Relaxed crystal structures

VIr3 (P63/mmc), relaxed in PBE:
{"group": "P6_3/mmc", "cell": {"a": 5.44, "c": 8.791}, "sites": [["V", "2a", 0, 0, 0], ["V", "2c", "1/3", "2/3", 0.25], ["Ir", "6g", 0.5, 0, 0], ["Ir", "6h", 0.8338, 0.6676, 0.25]]}

V2Ir7 (Cmmm), relaxed in PBE:
{"group": "Cmmm", "cell": {"a": 3.835, "b": 34.509, "c": 3.846}, "sites": [["Ir", "2a", 0, 0, 0], ["Ir", "2c", 0.5, 0, 0.5], ["V", "4j", 0, 0.0558, 0.5], ["V", "4j", 0, 0.1677, 0.5], ["Ir", "4j", 0, 0.2803, 0.5], ["Ir", "4j", 0, 0.3896, 0.5], ["Ir", "4i", 0, 0.1106, 0], ["Ir", "4i", 0, 0.2213, 0], ["Ir", "4i", 0, 0.3337, 0], ["Ir", "4i", 0, 0.4446, 0]]}

VIr3 (I4/mmm), relaxed in PBE:
{"group": "I4/mmm", "cell": {"a": 3.837, "c": 15.329}, "sites": [["V", "4e", 0, 0, 0.1257], ["Ir", "4c", 0, 0.5, 0], ["Ir", "4d", 0, 0.5, 0.25], ["Ir", "4e", 0, 0, 0.3756]]}

V3Ir11 (Cmmm), relaxed in PBE:
{"group": "Cmmm", "cell": {"a": 3.836, "b": 26.859, "c": 3.847}, "sites": [["V", "2a", 0, 0, 0], ["V", "4i", 0, 0.1439, 0], ["Ir", "2c", 0.5, 0, 0.5], ["Ir", "4i", 0, 0.2888, 0], ["Ir", "4i", 0, 0.4292, 0], ["Ir", "4j", 0, 0.0711, 0.5], ["Ir", "4j", 0, 0.2133, 0.5], ["Ir", "4j", 0, 0.3575, 0.5]]}
